Relaxed point defects in GaTi3N2 (P63/mmc)

Each is one defect in a periodic cell, named by the atoms that it adds and removes. Nearby atoms may have rearranged, and its site needn't be the most stable one. Unless it was free, the lattice is the bulk crystal's, which may come from another functional.

One interstitial He atom (Ga14HeN28Ti42), relaxed in r2SCAN with the lattice free:
85
Lattice="6.0024 5.1982 0 1.5008 -7.7974 0 0 0 -18.1802" pbc="T T T"
Ti 3.013 -5.207 -18.157
Ti 1.509 -2.603 -18.161
Ti 4.511 -2.606 -18.155
Ti 0.009 -0.003 -18.157
Ti 3.007 -0.008 -18.157
Ti 6.014 -0.007 -18.161
Ti 4.509 2.59 -18.161
N 1.511 -4.338 -16.919
N 4.511 -4.34 -16.917
N 3.009 -1.738 -16.917
N 6.013 -1.739 -16.917
N 1.51 0.86 -16.917
N 4.51 0.859 -16.919
N 6.011 3.46 -16.919
Ti 1.51 -6.07 -15.793
Ti 3.009 -3.47 -15.791
Ti 6.011 -3.474 -15.791
Ti 1.509 -0.873 -15.792
Ti 4.514 -0.873 -15.791
Ti 3.011 1.726 -15.793
Ti 6.012 1.726 -15.789
Ga 3.009 -5.204 -13.632
Ga 1.509 -2.607 -13.632
Ga 4.511 -2.606 -13.632
Ga 0.009 -0.008 -13.632
Ga 3.012 -0.006 -13.632
Ga 6.011 -0.005 -13.632
Ga 4.513 2.593 -13.632
Ti 1.51 -6.07 -11.47
Ti 3.009 -3.47 -11.472
Ti 6.011 -3.474 -11.472
Ti 1.509 -0.873 -11.471
Ti 4.514 -0.873 -11.472
Ti 3.011 1.726 -11.47
Ti 6.012 1.726 -11.474
N 1.511 -4.338 -10.344
N 4.511 -4.34 -10.346
N 3.009 -1.738 -10.346
N 6.013 -1.739 -10.346
N 1.51 0.86 -10.346
N 4.51 0.859 -10.344
N 6.011 3.46 -10.344
Ti 3.013 -5.207 -9.106
Ti 1.509 -2.603 -9.102
Ti 4.511 -2.606 -9.108
Ti 0.009 -0.003 -9.106
Ti 3.007 -0.008 -9.106
Ti 6.014 -0.007 -9.102
Ti 4.509 2.591 -9.102
N 1.52 -6.075 -7.859
N 3.017 -3.474 -7.87
N 6.01 -3.465 -7.87
N 1.508 -0.862 -7.859
N 4.506 -0.878 -7.87
N 3.002 1.719 -7.859
N 6.011 1.726 -7.873
Ti 1.51 -4.331 -6.74
Ti 4.517 -4.335 -6.719
Ti 3.01 -1.746 -6.719
Ti 6.006 -1.736 -6.719
Ti 1.51 0.86 -6.721
Ti 4.516 0.856 -6.74
Ti 6.005 3.456 -6.74
Ga 2.985 -4.683 -4.541
Ga 7.071 -2.889 -4.541
Ga 4.51 -2.605 -4.541
Ga 1.416 -2.44 -4.541
Ga 3.474 -0.245 -4.541
Ga 6.201 -0.009 -4.541
He 1.505 0.859 -4.541
Ga 4.414 2.428 -4.541
Ti 4.517 -4.335 -2.364
Ti 3.01 -1.746 -2.364
Ti 6.006 -1.736 -2.364
Ti 1.51 0.86 -2.361
Ti 1.51 -4.331 -2.343
Ti 4.516 0.856 -2.343
Ti 6.005 3.456 -2.343
N 1.52 -6.075 -1.224
N 3.017 -3.474 -1.213
N 6.01 -3.465 -1.213
N 1.508 -0.862 -1.224
N 4.506 -0.878 -1.213
N 3.002 1.719 -1.224
N 6.011 1.726 -1.21

One interstitial H atom (Ga18HN36Ti54), relaxed in r2SCAN with the lattice free:
109
Lattice="4.4919 7.7802 0 4.4919 -7.7802 0 0 0 -18.1636" pbc="T T T"
N 5.988 -1.727 -16.954
N 4.489 -4.323 -16.933
N 2.991 -1.728 -16.933
N 1.496 0.866 -16.924
N 4.49 0.869 -16.933
N 7.486 0.869 -16.933
N 2.995 3.457 -16.933
N 5.988 3.459 -16.929
N 4.493 6.052 -16.933
Ti 4.492 -6.051 -15.789
Ti 2.996 -3.455 -15.797
Ti 5.988 -3.445 -15.822
Ti 1.496 -0.861 -15.789
Ti 4.501 -0.869 -15.822
Ti 7.475 -0.869 -15.822
Ti 2.992 1.729 -15.789
Ti 5.988 1.727 -15.797
Ti 4.488 4.325 -15.797
Ga 5.988 -5.069 -13.671
Ga 3.094 -0.057 -13.671
Ga 8.882 -0.057 -13.671
Ga 2.997 -5.187 -13.632
Ga 1.496 -2.588 -13.632
Ga 4.493 -2.59 -13.636
Ga 7.482 -2.59 -13.636
Ga 5.988 -0.002 -13.636
Ga 4.487 2.593 -13.632
H 1.496 0.866 -12.503
Ti 4.522 -6.068 -11.493
Ti 2.996 -3.455 -11.467
Ti 5.988 -3.459 -11.46
Ti 4.488 -0.862 -11.46
Ti 7.488 -0.862 -11.46
Ti 1.496 -0.826 -11.493
Ti 2.961 1.712 -11.493
Ti 5.988 1.727 -11.467
Ti 4.488 4.325 -11.467
N 4.493 -4.324 -10.335
N 2.992 -1.724 -10.335
N 5.988 -1.727 -10.32
N 4.487 0.866 -10.335
N 7.489 0.866 -10.335
N 2.991 3.456 -10.335
N 5.988 3.459 -10.342
N 4.492 6.056 -10.335
N 1.496 0.866 -10.25
Ti 2.996 -5.187 -9.09
Ti 5.988 -5.18 -9.077
Ti 1.496 -2.588 -9.09
Ti 4.491 -2.591 -9.084
Ti 7.484 -2.591 -9.084
Ti 2.998 -0.001 -9.077
Ti 5.988 0 -9.084
Ti 8.978 -0.001 -9.077
Ti 4.487 2.593 -9.09
N 4.489 -6.049 -7.84
N 2.994 -3.456 -7.847
N 5.988 -3.452 -7.843
N 1.496 -0.865 -7.84
N 4.494 -0.865 -7.843
N 7.481 -0.865 -7.843
N 2.995 1.731 -7.84
N 5.988 1.73 -7.847
N 4.49 4.324 -7.847
Ti 4.488 -4.319 -6.709
Ti 2.994 -1.731 -6.709
Ti 5.988 -1.727 -6.706
Ti 1.496 0.866 -6.715
Ti 4.494 0.867 -6.709
Ti 7.482 0.867 -6.709
Ti 2.996 3.461 -6.709
Ti 5.988 3.459 -6.717
Ti 4.49 6.05 -6.709
Ga 5.988 -5.185 -4.548
Ga 4.488 -2.593 -4.548
Ga 2.994 0.001 -4.548
Ga 5.988 0.004 -4.548
Ga 8.982 0.001 -4.548
Ga 4.492 2.596 -4.549
Ga 7.483 2.596 -4.549
Ga 2.996 5.187 -4.548
Ga 5.988 5.186 -4.549
Ti 4.491 -4.322 -2.387
Ti 2.992 -1.727 -2.387
Ti 5.988 -1.727 -2.39
Ti 1.496 0.866 -2.385
Ti 4.49 0.866 -2.387
Ti 7.486 0.866 -2.387
Ti 2.993 3.458 -2.387
Ti 5.988 3.459 -2.386
Ti 4.491 6.053 -2.387
N 4.491 -6.05 -1.255
N 2.992 -3.457 -1.258
N 5.988 -3.458 -1.26
N 1.496 -0.862 -1.255
N 4.489 -0.862 -1.26
N 7.487 -0.862 -1.26
N 2.993 1.73 -1.255
N 5.988 1.732 -1.258
N 4.492 4.323 -1.258
Ti 2.994 -5.186 -0.011
Ti 1.496 -2.591 -0.011
Ti 4.487 -2.594 -0.022
Ti 0.001 0.003 -0.009
Ti 2.991 0.003 -0.009
Ti 5.988 0.005 -0.022
Ti 1.496 2.592 -0.009
Ti 4.49 2.594 -0.011
Ti 2.996 5.186 -0.022

One interstitial B atom (BGa18N36Ti54), relaxed in r2SCAN with the lattice free:
109
Lattice="4.4987 7.792 0 4.4987 -7.792 0 0 0 -18.0949" pbc="T T T"
Ti 3.009 -5.202 -18.071
Ti 1.501 -2.591 -18.071
Ti 0.006 0 -18.061
Ti 2.996 0 -18.061
Ti 1.501 2.589 -18.061
Ti 4.492 2.59 -18.071
N 5.999 -1.734 -16.878
N 4.5 -4.346 -16.838
N 2.988 -1.727 -16.838
N 1.501 0.863 -16.831
N 4.487 0.87 -16.838
N 7.512 0.87 -16.838
N 3 3.446 -16.838
N 5.999 3.46 -16.838
N 4.512 6.065 -16.838
Ti 5.999 -3.454 -15.756
Ti 4.51 -0.875 -15.756
Ti 7.489 -0.875 -15.756
Ti 3.008 -3.462 -15.723
Ti 5.999 1.72 -15.723
Ti 4.493 4.33 -15.723
Ti 4.541 -6.087 -15.596
Ti 1.501 -0.822 -15.596
Ti 2.96 1.705 -15.596
Ga 5.999 -4.854 -13.563
Ga 4.487 -2.608 -13.563
Ga 3.298 -0.175 -13.563
Ga 8.701 -0.175 -13.563
Ga 5.999 0.012 -13.563
B 1.501 0.863 -13.563
Ga 4.584 2.643 -13.563
Ga 7.415 2.643 -13.563
Ga 5.999 5.094 -13.563
Ga 3.014 5.184 -13.563
Ti 4.541 -6.087 -11.53
Ti 1.501 -0.822 -11.53
Ti 2.96 1.705 -11.53
Ti 3.008 -3.462 -11.404
Ti 5.999 -3.454 -11.37
Ti 4.51 -0.875 -11.37
Ti 7.489 -0.875 -11.37
Ti 5.999 1.72 -11.404
Ti 4.493 4.33 -11.404
N 4.5 -4.346 -10.288
N 2.988 -1.727 -10.288
N 1.501 0.863 -10.295
N 4.487 0.87 -10.288
N 7.512 0.87 -10.288
N 3 3.446 -10.288
N 5.999 3.46 -10.289
N 4.512 6.065 -10.288
N 5.999 -1.734 -10.248
Ti 3.009 -5.202 -9.055
Ti 1.501 -2.591 -9.055
Ti 0.006 0 -9.065
Ti 2.996 0 -9.065
Ti 1.501 2.589 -9.065
Ti 4.492 2.59 -9.055
Ti 4.499 -2.601 -9.014
Ti 5.999 -0.002 -9.014
Ti 3.001 5.191 -9.014
N 4.504 -6.066 -7.813
N 2.999 -3.467 -7.805
N 5.999 -3.472 -7.801
N 1.501 -0.864 -7.813
N 4.494 -0.866 -7.801
N 7.504 -0.866 -7.801
N 2.996 1.726 -7.813
N 5.999 1.73 -7.805
N 4.501 4.325 -7.805
Ti 4.499 -4.332 -6.676
Ti 3 -1.735 -6.676
Ti 5.999 -1.734 -6.666
Ti 1.501 0.863 -6.691
Ti 4.5 0.864 -6.676
Ti 7.499 0.864 -6.676
Ti 3.001 3.46 -6.676
Ti 5.999 3.46 -6.676
Ti 4.501 6.057 -6.676
Ga 3.002 -5.199 -4.516
Ga 1.501 -2.598 -4.516
Ga 4.491 -2.605 -4.516
Ga 0.007 0 -4.516
Ga 2.995 0 -4.516
Ga 5.999 0.007 -4.516
Ga 1.501 2.588 -4.516
Ga 4.498 2.593 -4.516
Ga 3.009 5.187 -4.516
Ti 4.499 -4.332 -2.355
Ti 3 -1.735 -2.355
Ti 5.999 -1.734 -2.365
Ti 4.5 0.864 -2.355
Ti 7.499 0.864 -2.355
Ti 3.001 3.46 -2.355
Ti 5.999 3.46 -2.355
Ti 4.501 6.057 -2.355
Ti 1.501 0.863 -2.341
N 4.504 -6.066 -1.218
N 2.999 -3.467 -1.227
N 5.999 -3.472 -1.23
N 1.501 -0.864 -1.218
N 4.494 -0.866 -1.23
N 7.504 -0.866 -1.23
N 2.996 1.726 -1.218
N 5.999 1.73 -1.227
N 4.501 4.325 -1.227
Ti 4.499 -2.601 -0.017
Ti 5.999 -0.002 -0.017
Ti 3.001 5.191 -0.017

One interstitial C atom (CGa18N36Ti54), relaxed in r2SCAN with the lattice free:
109
Lattice="4.5108 7.813 0 4.5108 -7.813 0 0 0 -18.0978" pbc="T T T"
Ti 4.52 2.602 -18.077
Ti 7.511 2.602 -18.077
Ti 6.016 5.192 -18.077
N 4.516 -4.348 -16.858
N 3.01 -1.74 -16.858
N 6.016 -1.743 -16.857
N 1.505 0.861 -16.873
N 4.51 0.857 -16.858
N 7.521 0.857 -16.858
N 3.004 3.465 -16.858
N 4.51 6.073 -16.858
N 6.016 3.465 -16.847
Ti 4.515 -6.086 -15.754
Ti 1.505 -0.872 -15.754
Ti 3.006 1.727 -15.754
Ti 3.009 -3.479 -15.736
Ti 6.016 -3.481 -15.738
Ti 4.511 -0.875 -15.738
Ti 7.52 -0.875 -15.738
Ti 6.016 1.728 -15.736
Ti 4.511 4.334 -15.736
Ga 3.027 -5.226 -13.583
Ga 1.505 -2.591 -13.583
Ga 4.518 -2.608 -13.583
Ga 7.513 -2.608 -13.583
Ga 0.003 -0.006 -13.583
Ga 3.006 -0.006 -13.583
Ga 6.016 -0.014 -13.583
Ga 1.505 2.595 -13.583
Ga 4.494 2.587 -13.583
Ti 4.515 -6.086 -11.412
Ti 3.009 -3.479 -11.43
Ti 6.016 -3.481 -11.428
Ti 1.505 -0.872 -11.412
Ti 4.511 -0.875 -11.428
Ti 7.52 -0.875 -11.428
Ti 3.006 1.727 -11.412
Ti 6.016 1.728 -11.43
Ti 4.511 4.334 -11.43
N 4.516 -4.348 -10.308
N 3.01 -1.74 -10.308
N 6.016 -1.743 -10.309
N 1.505 0.861 -10.293
N 4.51 0.857 -10.308
N 7.521 0.857 -10.308
N 3.004 3.465 -10.308
N 6.016 3.465 -10.319
N 4.51 6.073 -10.308
Ti 4.515 -2.61 -9.07
Ti 6.016 -0.011 -9.07
Ti 4.52 2.602 -9.089
Ti 7.511 2.602 -9.089
Ti 3.005 5.203 -9.07
Ti 6.016 5.192 -9.089
Ti 0.009 -0.003 -9.04
Ti 3.001 -0.003 -9.04
Ti 1.505 2.588 -9.04
N 4.506 -6.081 -7.811
N 3.005 -3.482 -7.836
N 6.016 -3.475 -7.83
N 1.505 -0.882 -7.811
N 4.516 -0.878 -7.83
N 7.515 -0.878 -7.83
N 3.014 1.732 -7.811
N 6.016 1.733 -7.836
N 4.515 4.331 -7.836
Ti 4.505 -4.342 -6.724
Ti 3.01 -1.753 -6.724
Ti 6.016 -1.743 -6.7
Ti 4.521 0.864 -6.724
Ti 7.51 0.864 -6.724
Ti 3.015 3.471 -6.724
Ti 6.016 3.465 -6.713
Ti 4.51 6.06 -6.724
Ti 1.505 0.861 -6.537
Ga 6.016 -4.946 -4.534
Ga 4.494 -2.622 -4.534
Ga 3.242 -0.142 -4.534
Ga 8.789 -0.142 -4.534
Ga 6.016 0.014 -4.534
C 1.505 0.861 -4.534
Ga 4.525 2.604 -4.534
Ga 7.506 2.604 -4.534
Ga 3.026 5.191 -4.534
Ga 6.016 5.187 -4.534
Ti 1.505 0.861 -2.531
Ti 6.016 -1.743 -2.369
Ti 6.016 3.465 -2.355
Ti 4.505 -4.342 -2.344
Ti 3.01 -1.753 -2.344
Ti 4.521 0.864 -2.344
Ti 7.51 0.864 -2.344
Ti 3.015 3.471 -2.344
Ti 4.51 6.06 -2.344
N 4.506 -6.081 -1.257
N 1.505 -0.882 -1.257
N 3.014 1.732 -1.257
N 3.005 -3.482 -1.232
N 6.016 -3.475 -1.238
N 4.516 -0.878 -1.238
N 7.515 -0.878 -1.238
N 6.016 1.733 -1.232
N 4.515 4.331 -1.232
Ti 4.515 -2.61 0.002
Ti 0.009 -0.003 -0.028
Ti 3.001 -0.003 -0.028
Ti 6.016 -0.011 0.002
Ti 1.505 2.588 -0.028
Ti 3.005 5.203 0.002

One interstitial F atom (FGa18N36Ti54), relaxed in r2SCAN with the lattice free:
109
Lattice="4.508 7.8081 0 4.508 -7.8081 0 0 0 -18.1186" pbc="T T T"
Ti 3.009 -5.211 -18.116
Ti 1.509 -2.612 -18.116
Ti 4.519 -2.607 -18.101
Ti 0.011 -0.004 -18.113
Ti 3.006 -0.004 -18.113
Ti 6.017 -0.012 -18.101
Ti 1.509 2.589 -18.113
Ti 4.516 2.597 -18.116
Ti 3.007 5.201 -18.101
N 4.516 -4.346 -16.869
N 3.011 -1.741 -16.869
N 6.017 -1.742 -16.865
N 1.509 0.86 -16.867
N 4.512 0.86 -16.869
N 7.521 0.86 -16.869
N 3.01 3.462 -16.869
N 6.017 3.463 -16.865
N 4.514 6.068 -16.869
Ti 4.513 -6.08 -15.749
Ti 3.011 -3.478 -15.746
Ti 6.017 -3.478 -15.745
Ti 1.509 -0.876 -15.749
Ti 4.514 -0.875 -15.745
Ti 7.52 -0.875 -15.745
Ti 3.013 1.729 -15.749
Ti 6.017 1.728 -15.746
Ti 4.514 4.331 -15.746
Ga 3.008 -5.211 -13.588
Ga 1.509 -2.614 -13.588
Ga 4.513 -2.61 -13.588
Ga 0.008 -0.006 -13.588
Ga 3.01 -0.006 -13.588
Ga 6.017 -0.006 -13.588
Ga 1.509 2.593 -13.588
Ga 4.518 2.597 -13.588
Ga 3.012 5.198 -13.588
Ti 4.513 -6.08 -11.426
Ti 3.011 -3.478 -11.429
Ti 6.017 -3.478 -11.43
Ti 1.509 -0.876 -11.426
Ti 4.514 -0.875 -11.43
Ti 7.52 -0.875 -11.43
Ti 3.013 1.729 -11.426
Ti 6.017 1.728 -11.429
Ti 4.514 4.331 -11.429
N 4.516 -4.346 -10.307
N 3.011 -1.741 -10.307
N 6.017 -1.742 -10.31
N 1.509 0.86 -10.308
N 4.512 0.86 -10.307
N 7.521 0.86 -10.307
N 3.01 3.462 -10.307
N 6.017 3.463 -10.31
N 4.514 6.068 -10.307
Ti 3.009 -5.211 -9.059
Ti 1.509 -2.612 -9.059
Ti 4.519 -2.607 -9.075
Ti 0.011 -0.004 -9.062
Ti 3.006 -0.004 -9.062
Ti 6.017 -0.012 -9.075
Ti 1.509 2.59 -9.062
Ti 4.516 2.597 -9.059
Ti 3.007 5.201 -9.075
N 4.53 -6.089 -7.817
N 3.008 -3.48 -7.83
N 6.017 -3.473 -7.829
N 1.509 -0.857 -7.817
N 4.518 -0.877 -7.829
N 7.515 -0.877 -7.829
N 2.996 1.719 -7.817
N 6.017 1.732 -7.83
N 4.518 4.329 -7.83
Ti 4.51 -4.339 -6.717
Ti 3.014 -1.749 -6.717
Ti 6.017 -1.742 -6.658
Ti 4.521 0.861 -6.717
Ti 7.512 0.861 -6.717
Ti 3.016 3.469 -6.717
Ti 6.017 3.463 -6.678
Ti 4.511 6.059 -6.717
Ti 1.509 0.86 -6.643
Ga 3.05 -5.235 -4.528
Ga 6.017 -4.768 -4.528
Ga 1.509 -2.566 -4.528
Ga 4.45 -2.647 -4.528
Ga 3.397 -0.23 -4.528
Ga 8.637 -0.23 -4.528
Ga 6.017 0.067 -4.528
F 1.509 0.86 -4.528
Ga 4.476 2.574 -4.528
Ga 3.076 5.161 -4.528
Ti 6.017 -1.742 -2.399
Ti 1.509 0.86 -2.413
Ti 6.017 3.463 -2.379
Ti 4.51 -4.339 -2.34
Ti 3.014 -1.749 -2.34
Ti 4.521 0.861 -2.34
Ti 7.512 0.861 -2.34
Ti 3.016 3.469 -2.34
Ti 4.511 6.059 -2.34
N 4.53 -6.089 -1.24
N 3.008 -3.48 -1.227
N 6.017 -3.473 -1.227
N 1.509 -0.857 -1.24
N 4.518 -0.877 -1.227
N 7.515 -0.877 -1.227
N 2.996 1.719 -1.24
N 6.017 1.732 -1.227
N 4.518 4.329 -1.227

One interstitial O atom (Ga18N36OTi54, net moment 0.9 μB), relaxed in r2SCAN with the lattice free:
109
Lattice="4.4987 7.7919 0 4.4987 -7.7919 0 0 0 -18.2357" pbc="T T T"
Ti 3.003 -5.19 -18.218
Ti 5.997 -5.19 -18.218
Ti 1.507 -2.6 -18.218
Ti 4.5 -2.599 -18.226
Ti 7.493 -2.6 -18.218
Ti 0.001 -0.001 -18.209
Ti 3.004 -0.006 -18.218
Ti 5.995 -0.006 -18.218
Ti 4.5 2.596 -18.226
N 4.5 -4.327 -16.98
N 3.003 -1.735 -16.98
N 5.996 -1.735 -16.98
N 1.503 0.866 -16.978
N 4.5 0.862 -16.977
N 7.497 0.866 -16.978
N 2.999 3.463 -16.977
N 6.001 3.463 -16.977
N 4.5 6.056 -16.978
Ti 3 -3.465 -15.85
Ti 6 -3.465 -15.85
Ti 4.5 -0.867 -15.85
Ti 4.5 -6.062 -15.848
Ti 1.5 -0.867 -15.848
Ti 7.499 -0.867 -15.848
Ti 3 1.73 -15.85
Ti 5.999 1.73 -15.85
Ti 4.5 4.327 -15.85
Ga 3.002 -5.199 -13.691
Ga 1.499 -2.595 -13.691
Ga 4.5 -2.599 -13.692
Ga 0.001 -0.001 -13.69
Ga 2.996 -0.002 -13.691
Ga 6.003 -0.002 -13.691
Ga 1.499 2.593 -13.691
Ga 4.5 2.596 -13.688
Ga 3.002 5.197 -13.691
Ti 4.5 -6.064 -11.536
Ti 3 -3.465 -11.53
Ti 6 -3.465 -11.53
Ti 1.499 -0.866 -11.536
Ti 4.5 -0.867 -11.53
Ti 7.501 -0.866 -11.536
Ti 2.997 1.728 -11.526
Ti 6.003 1.728 -11.526
Ti 4.5 4.331 -11.526
N 4.5 -4.328 -10.401
N 3.002 -1.734 -10.401
N 5.997 -1.734 -10.401
N 1.499 0.863 -10.396
N 4.5 0.862 -10.412
N 7.501 0.863 -10.396
N 2.998 3.463 -10.412
N 6.002 3.463 -10.412
N 4.5 6.061 -10.396
Ti 3 -5.186 -9.168
Ti 6 -5.186 -9.168
Ti 1.509 -2.604 -9.168
Ti 7.491 -2.604 -9.168
Ti 0.001 -0.001 -9.155
Ti 3.009 -0.006 -9.168
Ti 5.991 -0.006 -9.168
Ti 4.5 2.596 -9.161
Ti 4.5 -2.599 -9.143
N 4.5 -6.039 -7.926
N 3 -3.465 -7.91
N 5.999 -3.465 -7.91
N 1.521 -0.879 -7.926
N 4.5 -0.867 -7.91
N 7.479 -0.879 -7.926
N 3.016 1.739 -7.931
N 5.984 1.739 -7.931
N 4.5 4.31 -7.931
Ti 4.5 -4.32 -6.769
Ti 3.009 -1.738 -6.769
Ti 5.99 -1.738 -6.769
Ti 1.533 0.883 -6.784
Ti 4.5 0.87 -6.769
Ti 7.466 0.883 -6.784
Ti 3.005 3.459 -6.769
Ti 5.994 3.459 -6.769
Ti 4.5 6.021 -6.784
O 0.001 -0.001 -5.939
Ga 4.5 -2.599 -4.571
Ga 3.035 0.018 -4.557
Ga 5.965 0.018 -4.557
Ga 1.534 2.616 -4.557
Ga 4.5 2.596 -4.563
Ga 7.465 2.616 -4.557
Ga 3 5.154 -4.557
Ga 6 5.154 -4.557
Ga 0.001 -0.001 -4.139
Ti 4.5 -4.331 -2.38
Ti 3 -1.733 -2.38
Ti 6 -1.733 -2.38
Ti 4.5 0.86 -2.373
Ti 2.997 3.464 -2.373
Ti 6.003 3.464 -2.373
Ti 1.54 0.887 -2.323
Ti 7.459 0.887 -2.323
Ti 4.5 6.013 -2.323
N 4.5 -6.059 -1.229
N 3.005 -3.462 -1.24
N 5.995 -3.462 -1.24
N 1.503 -0.869 -1.229
N 4.5 -0.872 -1.24
N 7.497 -0.869 -1.229
N 3.018 1.74 -1.216
N 5.982 1.74 -1.216
N 4.5 4.307 -1.216
